Relaxed structures from a DFT study of these cases:
- MoCl5 adsorbed on a full inhibitor layer of (dimethylamino)trimethylsilane (bound by SiMe3(NMe2) + H* → SiC3H9* + C2H7N; 2.0 per nm²) on β-Si3N4(0001) with 6.0 OH and 6.0 NH per nm²
- the reaction O-H* + MoCl5 → O-MoCl4* + HCl at a full inhibitor layer of (dimethylamino)trimethylsilane (bound by SiMe3(NMe2) + H* → SiC3H9* + C2H7N; 2.0 per nm²) on β-Si3N4(0001) with 6.0 OH and 6.0 NH per nm²
- the reaction O-[C3H9Si]* + MoCl5 → O-MoCl4* + [C3H9Si]Cl at a full inhibitor layer of (dimethylamino)trimethylsilane (bound by SiMe3(NMe2) + H* → SiC3H9* + C2H7N; 2.0 per nm²) on β-Si3N4(0001) with 6.0 OH and 6.0 NH per nm²
- MoCl5 adsorbed on a full inhibitor layer of (dimethylamino)trimethylsilane (bound by SiMe3(NMe2) + H* → SiC3H9* + C2H7N; 2.0 per nm²), less one molecule per cell, on β-Si3N4(0001) with 6.0 OH and 6.0 NH per nm²
- the reaction O-H* + MoCl5 → O-MoCl4* + HCl at a full inhibitor layer of (dimethylamino)trimethylsilane (bound by SiMe3(NMe2) + H* → SiC3H9* + C2H7N; 2.0 per nm²), less one molecule per cell, on β-Si3N4(0001) with 6.0 OH and 6.0 NH per nm²
- the reaction O-[C3H9Si]* + MoCl5 → O-MoCl4* + [C3H9Si]Cl at a full inhibitor layer of (dimethylamino)trimethylsilane (bound by SiMe3(NMe2) + H* → SiC3H9* + C2H7N; 2.0 per nm²), less one molecule per cell, on β-Si3N4(0001) with 6.0 OH and 6.0 NH per nm²

They can include metastable forms and reference structures, such as a clean host or a free molecule. Learned potentials proposed many of the starting structures, and made any amorphous part.

A slab (C6Cl4H51MoN60O9Si47, net moment 1 μB), relaxed in r2SCAN+rVV10 with the first 60 atoms held:
178
Lattice="13.1581 0 0 -6.5791 11.3953 0 0 0 27.5" pbc="T T F"
H 10.907 0.976 6
H 6.859 1.361 6
H 1.971 1.461 6
H 4.328 4.775 6
H 0.28 5.159 6
H 8.55 5.26 6
H -2.251 8.573 6
H 6.859 8.958 6
H 1.971 9.058 6
H 4.546 1.866 6.36
H -0.657 2.727 6.36
H 9.269 3.005 6.359
H -2.033 5.664 6.36
H 5.922 6.525 6.36
H 2.689 6.803 6.359
H 4.546 9.463 6.36
H -0.657 10.323 6.36
H -3.89 10.602 6.359
N 8.772 0 7.197
Si 10.487 0.212 7.197
Si 7.731 1.379 7.197
Si 1.52 2.207 7.197
N -0.203 2.392 7.197
N 4.609 2.426 7.197
N 8.752 2.779 7.197
N 2.193 3.798 7.197
Si 3.908 4.011 7.197
Si 1.152 5.177 7.197
Si 8.099 6.006 7.197
N -1.97 6.225 7.197
N 6.376 6.191 7.197
N 2.173 6.577 7.197
N -4.386 7.597 7.197
Si -2.672 7.809 7.197
Si 7.731 8.975 7.197
Si 1.52 9.804 7.197
N -0.203 9.989 7.197
N 4.609 10.023 7.197
N -4.406 10.375 7.197
N 4.386 0 8.649
N 10.985 1.02 8.649
N 1.97 1.372 8.649
N 6.783 1.406 8.649
Si 5.059 1.591 8.649
Si -1.152 2.42 8.649
Si 9.251 3.586 8.649
N -2.193 3.799 8.649
N 4.406 4.818 8.649
N 0.203 5.205 8.649
N 8.549 5.171 8.649
Si -1.52 5.389 8.649
Si 5.427 6.218 8.649
Si 2.672 7.384 8.649
N 4.386 7.597 8.649
N -2.173 8.617 8.649
N 1.97 8.969 8.649
N 6.782 9.003 8.649
Si 5.059 9.188 8.649
Si -1.152 10.017 8.649
Si -3.908 11.183 8.649
N 8.771 0 10.108
Si 10.49 0.199 10.1
Si 7.742 1.388 10.095
Si 1.508 2.208 10.1
N -0.218 2.393 10.102
N 4.62 2.416 10.101
N 8.764 2.79 10.097
N 2.191 3.802 10.124
Si 3.908 3.996 10.083
Si 1.155 5.192 10.099
Si 8.087 6.006 10.097
N -1.965 6.208 10.102
N 6.358 6.184 10.099
N 2.186 6.587 10.098
N 8.771 7.594 10.112
Si -2.669 7.797 10.103
Si 7.738 8.982 10.095
Si 1.506 9.808 10.095
N -0.221 9.988 10.101
N 4.617 10.008 10.101
N -4.399 10.389 10.099
N 1.989 1.398 11.55
N 6.802 1.417 11.545
N 4.398 4.811 11.539
N 0.212 5.223 11.549
N 8.532 5.174 11.544
N 1.977 8.983 11.535
N 6.79 8.981 11.534
N 10.98 1.003 11.552
Si 5.09 1.574 11.556
Si -1.164 2.401 11.567
Si 9.238 3.599 11.564
Si -1.513 5.386 11.572
Si 5.426 6.216 11.565
Si 2.666 7.406 11.555
N -2.188 8.6 11.556
Si 5.081 9.185 11.565
Si -1.165 9.994 11.57
Si -3.914 11.195 11.565
N 4.387 0.001 11.658
N 10.96 3.794 11.672
N 4.384 7.596 11.671
N -0.14 2.393 12.932
Si 3.859 3.986 12.924
N 2.163 6.524 12.945
N -0.14 9.973 12.927
N -4.46 10.332 12.923
Si 10.477 0.228 13.018
Si 7.724 1.33 13.014
Si 1.534 2.198 13.009
N 4.594 2.464 12.96
N 8.729 2.727 12.965
Si 1.128 5.158 13.018
Si 8.112 6.008 13.01
N 6.415 6.176 12.954
N -2.013 6.254 12.981
Si -2.695 7.842 13.032
Si 7.722 8.946 13.004
Si 1.539 9.807 13
N 4.586 10.051 12.978
N 8.763 7.586 13.137
N 2.201 11.381 13.114
N 2.188 3.801 13.16
H 9.496 2.663 13.632
H -2.495 5.629 13.628
H 4.13 9.422 13.638
H 4.216 1.829 13.659
H 2.841 6.593 13.697
H 6.05 6.734 13.722
H -0.599 2.731 13.769
H -0.608 10.224 13.789
H -4.102 10.682 13.803
H -0.585 5.756 14.21
H 6.058 9.599 14.242
O 10.919 1.118 14.294
O 2.079 1.355 14.313
H 8.395 4.256 14.294
O 4.371 4.838 14.329
O 0.176 5.161 14.339
O 8.652 5.191 14.322
O -2.198 8.688 14.314
O 6.757 8.929 14.318
O 2.071 9.009 14.332
O 6.796 1.281 14.358
H 1.744 8.103 14.387
H 6.231 2.048 14.495
H 2.249 1.903 15.092
H 0.181 0.366 15.882
Si 10.994 1.16 15.958
H -1.006 3.377 15.992
H 10.397 3.572 15.99
Si -2.246 8.722 15.975
Mo 4.505 4.916 16.083
H -3.793 10.655 16.138
H -0.714 10.678 16.133
H -3.087 6.404 16.197
H -4.694 9.134 16.154
H 0.193 9.168 16.21
H 8.541 1.059 16.328
H -1.32 6.444 16.348
H 2.673 10.845 16.341
C 11.218 2.961 16.381
H 5.685 10.468 16.42
C 12.46 0.146 16.494
Cl 5.7 6.823 16.479
C -3.784 9.624 16.507
C -0.733 9.656 16.525
C -2.244 6.97 16.604
C 9.411 0.485 16.656
Cl 6.412 3.765 16.657
Cl 3.377 3.01 16.813
Cl 2.658 6.078 16.788
H 12.717 0.353 17.536
H 11.231 3.107 17.464
H -3.835 9.677 17.598
H -0.709 9.732 17.616
H 9.434 0.502 17.749
H -2.333 6.95 17.694

A slab (C6H52N60O9Si47), relaxed in r2SCAN+rVV10 with the first 60 atoms held:
174
Lattice="13.1581 0 0 -6.5791 11.3953 0 0 0 25" pbc="T T F"
H 10.907 0.976 6
H 6.859 1.361 6
H 1.971 1.461 6
H 4.328 4.775 6
H 0.28 5.159 6
H 8.55 5.26 6
H -2.251 8.573 6
H 6.859 8.958 6
H 1.971 9.058 6
H 4.546 1.866 6.36
H -0.657 2.727 6.36
H 9.269 3.005 6.359
H -2.033 5.664 6.36
H 5.922 6.525 6.36
H 2.689 6.803 6.359
H 4.546 9.463 6.36
H -0.657 10.323 6.36
H -3.89 10.602 6.359
N 8.772 0 7.197
Si 10.487 0.212 7.197
Si 7.731 1.379 7.197
Si 1.52 2.207 7.197
N -0.203 2.392 7.197
N 4.609 2.426 7.197
N 8.752 2.779 7.197
N 2.193 3.798 7.197
Si 3.908 4.011 7.197
Si 1.152 5.177 7.197
Si 8.099 6.006 7.197
N -1.97 6.225 7.197
N 6.376 6.191 7.197
N 2.173 6.577 7.197
N -4.386 7.597 7.197
Si -2.672 7.809 7.197
Si 7.731 8.975 7.197
Si 1.52 9.804 7.197
N -0.203 9.989 7.197
N 4.609 10.023 7.197
N -4.406 10.375 7.197
N 4.386 0 8.649
N 10.985 1.02 8.649
N 1.97 1.372 8.649
N 6.783 1.406 8.649
Si 5.059 1.591 8.649
Si -1.152 2.42 8.649
Si 9.251 3.586 8.649
N -2.193 3.799 8.649
N 4.406 4.818 8.649
N 0.203 5.205 8.649
N 8.549 5.171 8.649
Si -1.52 5.389 8.649
Si 5.427 6.218 8.649
Si 2.672 7.384 8.649
N 4.386 7.597 8.649
N -2.173 8.617 8.649
N 1.97 8.969 8.649
N 6.782 9.003 8.649
Si 5.059 9.188 8.649
Si -1.152 10.017 8.649
Si -3.908 11.183 8.649
Si 10.494 0.199 10.1
Si 7.74 1.383 10.097
Si 1.506 2.207 10.099
N -0.221 2.39 10.1
N 4.622 2.418 10.103
N 8.755 2.791 10.099
N 2.187 3.798 10.117
Si 3.906 4.002 10.099
Si 1.156 5.188 10.099
Si 8.088 6.007 10.097
N -1.965 6.208 10.104
N 6.361 6.189 10.1
N 2.181 6.588 10.093
N -4.388 7.598 10.122
Si -2.669 7.796 10.102
Si 7.739 8.989 10.099
Si 1.513 9.805 10.091
N -0.215 9.985 10.1
N 4.623 10.01 10.104
N -4.396 10.388 10.097
N 2.197 11.394 10.112
N 1.98 1.385 11.54
N 6.799 1.38 11.546
N 4.367 4.829 11.545
N 8.555 5.185 11.543
Si 2.675 7.396 11.548
N 1.996 8.981 11.527
N 10.979 1.001 11.556
Si 5.08 1.585 11.566
Si -1.155 2.399 11.571
Si 9.235 3.597 11.563
N 0.214 5.226 11.551
Si -1.508 5.375 11.568
Si 5.417 6.201 11.562
N -2.181 8.596 11.562
N 6.799 9.021 11.551
Si 5.08 9.184 11.569
Si -1.16 9.999 11.561
Si -3.905 11.202 11.556
N -2.189 11.389 11.649
N 10.957 3.788 11.675
N 4.39 7.598 11.663
N -0.123 2.397 12.919
N 4.62 2.495 12.933
N 6.426 6.166 12.93
N -0.14 9.959 12.927
Si 10.478 0.231 13.02
Si 7.713 1.323 13.009
Si 1.564 2.208 13.015
N 8.712 2.72 12.959
Si 3.904 4.024 13.003
Si 1.144 5.142 13.017
Si 8.105 6.003 13.009
N -2.008 6.238 12.987
N 2.17 6.534 12.958
Si -2.692 7.815 13.017
Si 7.722 8.94 13.019
Si 1.544 9.791 12.99
N 4.583 10.048 12.99
N -4.403 10.318 12.953
N 2.199 11.37 13.143
N 2.205 3.798 13.163
N 8.77 7.583 13.159
H 9.462 2.682 13.646
H -2.497 5.608 13.624
H 2.963 6.435 13.591
H 4.099 9.42 13.631
H -3.642 10.273 13.625
H 4.739 1.991 13.803
H -0.575 2.7 13.771
H 5.954 6.392 13.797
H -0.66 9.815 13.784
H 1.824 0.422 14.212
H -0.574 5.765 14.181
H 1.866 7.993 14.164
H 6.006 9.57 14.18
O 10.935 1.131 14.291
O 2.034 1.363 14.332
H 8.334 4.251 14.292
O 4.37 4.922 14.315
O 0.184 5.173 14.338
O 8.619 5.178 14.331
O -2.202 8.689 14.308
O 2.024 8.947 14.312
O 6.756 8.965 14.333
O 6.755 1.348 14.351
H 6.85 0.552 14.881
H 3.863 4.702 15.102
Si 10.946 1.168 15.952
Si -2.26 8.653 15.974
H 0.254 1.432 16.138
H 8.551 1.883 16.113
H -0.547 3.001 16.119
H -3.002 6.304 16.134
H 0.148 9.316 16.093
H 9.651 3.264 16.2
H -4.72 8.972 16.163
H 3.341 10.315 16.175
H -3.87 10.521 16.207
H -1.236 6.401 16.293
H 5.103 10.225 16.318
H -0.946 10.711 16.274
C -0.626 1.973 16.489
C 9.511 2.223 16.507
C -3.828 9.478 16.537
C -0.792 9.658 16.536
C -2.179 6.888 16.556
C 4.223 10.818 16.583
H -0.581 2.02 17.581
H 9.44 2.221 17.598
H -2.274 6.848 17.645
H -3.879 9.488 17.63
H -0.683 9.617 17.623
H 4.141 10.803 17.673

A slab (C6Cl5H52MoN60O9Si47, net moment 1 μB), relaxed in r2SCAN+rVV10 with the first 60 atoms held:
180
Lattice="13.1581 0 0 -6.5791 11.3953 0 0 0 27.5" pbc="T T F"
H 10.907 0.976 6
H 6.859 1.361 6
H 1.971 1.461 6
H 4.328 4.775 6
H 0.28 5.159 6
H 8.55 5.26 6
H -2.251 8.573 6
H 6.859 8.958 6
H 1.971 9.058 6
H 4.546 1.866 6.36
H -0.657 2.727 6.36
H 9.269 3.005 6.359
H -2.033 5.664 6.36
H 5.922 6.525 6.36
H 2.689 6.803 6.359
H 4.546 9.463 6.36
H -0.657 10.323 6.36
H -3.89 10.602 6.359
N 8.772 0 7.197
Si 10.487 0.212 7.197
Si 7.731 1.379 7.197
Si 1.52 2.207 7.197
N -0.203 2.392 7.197
N 4.609 2.426 7.197
N 8.752 2.779 7.197
N 2.193 3.798 7.197
Si 3.908 4.011 7.197
Si 1.152 5.177 7.197
Si 8.099 6.006 7.197
N -1.97 6.225 7.197
N 6.376 6.191 7.197
N 2.173 6.577 7.197
N -4.386 7.597 7.197
Si -2.672 7.809 7.197
Si 7.731 8.975 7.197
Si 1.52 9.804 7.197
N -0.203 9.989 7.197
N 4.609 10.023 7.197
N -4.406 10.375 7.197
N 4.386 0 8.649
N 10.985 1.02 8.649
N 1.97 1.372 8.649
N 6.783 1.406 8.649
Si 5.059 1.591 8.649
Si -1.152 2.42 8.649
Si 9.251 3.586 8.649
N -2.193 3.799 8.649
N 4.406 4.818 8.649
N 0.203 5.205 8.649
N 8.549 5.171 8.649
Si -1.52 5.389 8.649
Si 5.427 6.218 8.649
Si 2.672 7.384 8.649
N 4.386 7.597 8.649
N -2.173 8.617 8.649
N 1.97 8.969 8.649
N 6.782 9.003 8.649
Si 5.059 9.188 8.649
Si -1.152 10.017 8.649
Si -3.908 11.183 8.649
N 8.775 0 10.115
Si 10.493 0.202 10.099
Si 7.738 1.386 10.098
Si 1.507 2.21 10.097
N -0.221 2.394 10.1
N 4.617 2.411 10.101
N 8.763 2.788 10.098
N 2.19 3.8 10.116
Si 3.91 3.998 10.098
Si 1.16 5.19 10.1
Si 8.082 6.007 10.096
N -1.967 6.206 10.104
N 6.358 6.195 10.098
N 2.186 6.591 10.097
N 8.77 7.595 10.115
Si -2.669 7.795 10.101
Si 7.743 8.988 10.094
Si 1.51 9.805 10.094
N -0.216 9.984 10.099
N 4.622 10.012 10.102
N -4.393 10.388 10.098
N 1.965 1.384 11.539
N 4.391 4.813 11.54
N 8.521 5.169 11.545
N 1.985 8.981 11.534
N 6.803 9.022 11.546
N 10.989 1.004 11.557
N 6.799 1.402 11.551
Si 5.075 1.584 11.568
Si -1.152 2.408 11.572
Si 9.243 3.599 11.56
N 0.219 5.232 11.552
Si -1.5 5.385 11.571
Si 5.409 6.202 11.558
Si 2.674 7.399 11.558
N -2.181 8.592 11.557
Si 5.086 9.186 11.562
Si -1.161 9.991 11.562
Si -3.907 11.207 11.559
N 10.963 3.796 11.67
N 4.393 7.603 11.664
N -2.188 11.385 11.657
N -0.138 2.397 12.941
N 4.6 2.48 12.932
N -0.134 9.963 12.923
Si 10.481 0.216 13.003
Si 7.72 1.339 13.005
Si 1.56 2.22 13.013
N 8.744 2.722 12.962
Si 3.901 4.02 13.014
Si 1.154 5.158 13.019
Si 8.105 6.009 13.005
N -2.009 6.243 12.987
N 6.405 6.21 12.964
N 2.181 6.538 12.963
Si -2.689 7.821 13.022
Si 7.738 8.948 13.004
Si 1.546 9.796 12.998
N 4.598 10.048 12.985
N -4.408 10.33 12.96
N 8.768 7.583 13.129
N 2.207 11.383 13.124
N 2.202 3.808 13.153
H 9.514 2.671 13.627
H -2.488 5.61 13.63
H 2.95 6.451 13.628
H 6.098 6.919 13.628
H 4.117 9.423 13.634
H -3.64 10.275 13.626
H -0.55 2.872 13.739
H 4.615 1.95 13.795
H -0.616 10.201 13.78
H 1.828 0.446 14.226
H 8.417 4.233 14.241
H 5.292 5.163 14.241
H -0.562 5.773 14.208
O 6.737 1.334 14.324
O 2.06 1.383 14.319
O 4.367 4.88 14.325
O 0.189 5.167 14.333
O 8.616 5.18 14.319
H 1.881 8.054 14.291
O -2.243 8.712 14.298
O 6.768 8.899 14.321
O 2.082 9.004 14.327
H 6.056 9.557 14.256
O 10.874 1.072 14.352
H 7.165 0.96 15.101
H -1.787 11.236 15.836
Cl 10.995 3.487 15.894
H 1.869 6.307 15.894
Si -2.279 8.794 15.965
H 1.991 3.251 16.109
H -3.507 10.967 16.093
H 0.191 8.759 16.15
Cl 12.976 0.182 16.251
Mo 11.033 1.268 16.254
H -3.625 6.737 16.281
H -0.476 7.135 16.34
H -4.652 8.168 16.282
H 3.555 6.433 16.427
C -2.511 10.603 16.36
Cl 9.104 0.153 16.54
C -3.687 7.776 16.615
C -0.637 8.189 16.582
H 3.64 3.291 16.718
C 2.517 6.408 16.768
C 2.589 3.344 17.017
H 2.283 7.351 17.265
H -2.384 10.783 17.43
H 2.367 2.487 17.657
H -3.679 7.774 17.708
H -0.571 8.272 17.67
Si 2.243 4.945 17.884
Cl 0.219 4.933 18.405
Cl 11.192 1.655 18.517
H 4.277 5.104 19.264
C 3.203 5.101 19.469
H 2.956 6.025 19.993
H 2.989 4.266 20.138

A slab (C3Cl4H43MoN60O9Si46, net moment 1 μB), relaxed in r2SCAN+rVV10 with the first 60 atoms held:
166
Lattice="13.1581 0 0 -6.5791 11.3953 0 0 0 27.5" pbc="T T F"
H 10.907 0.976 6
H 6.859 1.361 6
H 1.971 1.461 6
H 4.328 4.775 6
H 0.28 5.159 6
H 8.55 5.26 6
H -2.251 8.573 6
H 6.859 8.958 6
H 1.971 9.058 6
H 4.546 1.866 6.36
H -0.657 2.727 6.36
H 9.269 3.005 6.359
H -2.033 5.664 6.36
H 5.922 6.525 6.36
H 2.689 6.803 6.359
H 4.546 9.463 6.36
H -0.657 10.323 6.36
H -3.89 10.602 6.359
N 8.772 0 7.197
Si 10.487 0.212 7.197
Si 7.731 1.379 7.197
Si 1.52 2.207 7.197
N -0.203 2.392 7.197
N 4.609 2.426 7.197
N 8.752 2.779 7.197
N 2.193 3.798 7.197
Si 3.908 4.011 7.197
Si 1.152 5.177 7.197
Si 8.099 6.006 7.197
N -1.97 6.225 7.197
N 6.376 6.191 7.197
N 2.173 6.577 7.197
N -4.386 7.597 7.197
Si -2.672 7.809 7.197
Si 7.731 8.975 7.197
Si 1.52 9.804 7.197
N -0.203 9.989 7.197
N 4.609 10.023 7.197
N -4.406 10.375 7.197
N 4.386 0 8.649
N 10.985 1.02 8.649
N 1.97 1.372 8.649
N 6.783 1.406 8.649
Si 5.059 1.591 8.649
Si -1.152 2.42 8.649
Si 9.251 3.586 8.649
N -2.193 3.799 8.649
N 4.406 4.818 8.649
N 0.203 5.205 8.649
N 8.549 5.171 8.649
Si -1.52 5.389 8.649
Si 5.427 6.218 8.649
Si 2.672 7.384 8.649
N 4.386 7.597 8.649
N -2.173 8.617 8.649
N 1.97 8.969 8.649
N 6.782 9.003 8.649
Si 5.059 9.188 8.649
Si -1.152 10.017 8.649
Si -3.908 11.183 8.649
N 8.775 0 10.117
Si 10.493 0.202 10.098
Si 7.738 1.386 10.098
Si 1.507 2.209 10.1
N -0.222 2.393 10.101
N 4.617 2.411 10.101
N 8.763 2.788 10.098
N 2.189 3.799 10.115
Si 3.909 3.998 10.097
Si 1.159 5.189 10.1
Si 8.083 6.007 10.096
N -1.967 6.206 10.104
N 6.359 6.193 10.098
N 2.186 6.589 10.096
N 8.77 7.595 10.117
Si -2.669 7.795 10.1
Si 7.743 8.989 10.093
Si 1.51 9.805 10.093
N -0.217 9.985 10.098
N 4.621 10.012 10.102
N -4.394 10.39 10.099
N 1.963 1.385 11.546
N 6.798 1.401 11.549
N 4.388 4.814 11.539
N 8.525 5.17 11.546
N 1.987 8.979 11.53
N 6.802 9.02 11.543
N 10.988 1.003 11.557
Si 5.074 1.586 11.569
Si -1.151 2.407 11.574
Si 9.244 3.598 11.561
N 0.219 5.233 11.553
Si -1.5 5.385 11.57
Si 5.411 6.199 11.558
Si 2.676 7.397 11.555
N -2.184 8.596 11.554
Si 5.086 9.184 11.56
Si -1.162 9.995 11.56
Si -3.91 11.208 11.562
N 10.963 3.796 11.672
N 4.395 7.601 11.663
N -2.191 11.387 11.658
N -0.141 2.392 12.947
N 4.603 2.486 12.932
N -0.135 9.963 12.918
Si 10.476 0.212 13
Si 7.718 1.338 13.005
Si 1.559 2.221 13.023
N 8.743 2.72 12.961
Si 3.897 4.023 13.014
Si 1.152 5.16 13.022
Si 8.108 6.008 13.007
N -2.009 6.245 12.985
N 6.41 6.206 12.962
N 2.184 6.54 12.966
Si -2.686 7.825 13.018
Si 7.734 8.944 13.002
Si 1.544 9.792 12.995
N 4.594 10.044 12.982
N -4.416 10.329 12.962
N 2.199 3.81 13.147
N 8.77 7.584 13.138
N 2.203 11.379 13.127
H 9.509 2.673 13.631
H -2.487 5.615 13.631
H 2.964 6.428 13.614
H 6.097 6.907 13.631
H 4.109 9.419 13.627
H -3.658 10.282 13.638
H -0.554 2.867 13.744
H 4.638 1.963 13.799
H -0.615 10.18 13.78
H -0.573 5.778 14.187
H 1.895 8.018 14.205
H 6.036 9.537 14.24
H 1.806 0.46 14.267
O 6.736 1.338 14.323
O 2.057 1.393 14.338
H 8.414 4.239 14.259
O 4.344 4.893 14.324
O 0.182 5.18 14.332
H 5.275 5.157 14.275
O 8.623 5.185 14.324
O -2.225 8.718 14.293
O 6.748 8.88 14.307
O 2.067 8.973 14.312
O 10.866 1.065 14.353
H 7.139 0.907 15.084
Cl 11.047 3.437 15.943
Si -2.225 8.728 15.959
H 0.172 9.408 16.03
H -0.923 10.808 16.126
Cl 12.919 0.055 16.241
H -2.917 6.374 16.168
H -4.682 9.007 16.186
H -3.855 10.575 16.182
Mo 11.017 1.207 16.256
H -1.15 6.512 16.278
Cl 9.064 0.144 16.53
C -3.795 9.54 16.535
C -0.765 9.776 16.456
C -2.096 6.979 16.566
H -0.653 9.801 17.543
H -3.831 9.576 17.627
H -2.16 6.938 17.655
Cl 11.191 1.548 18.534
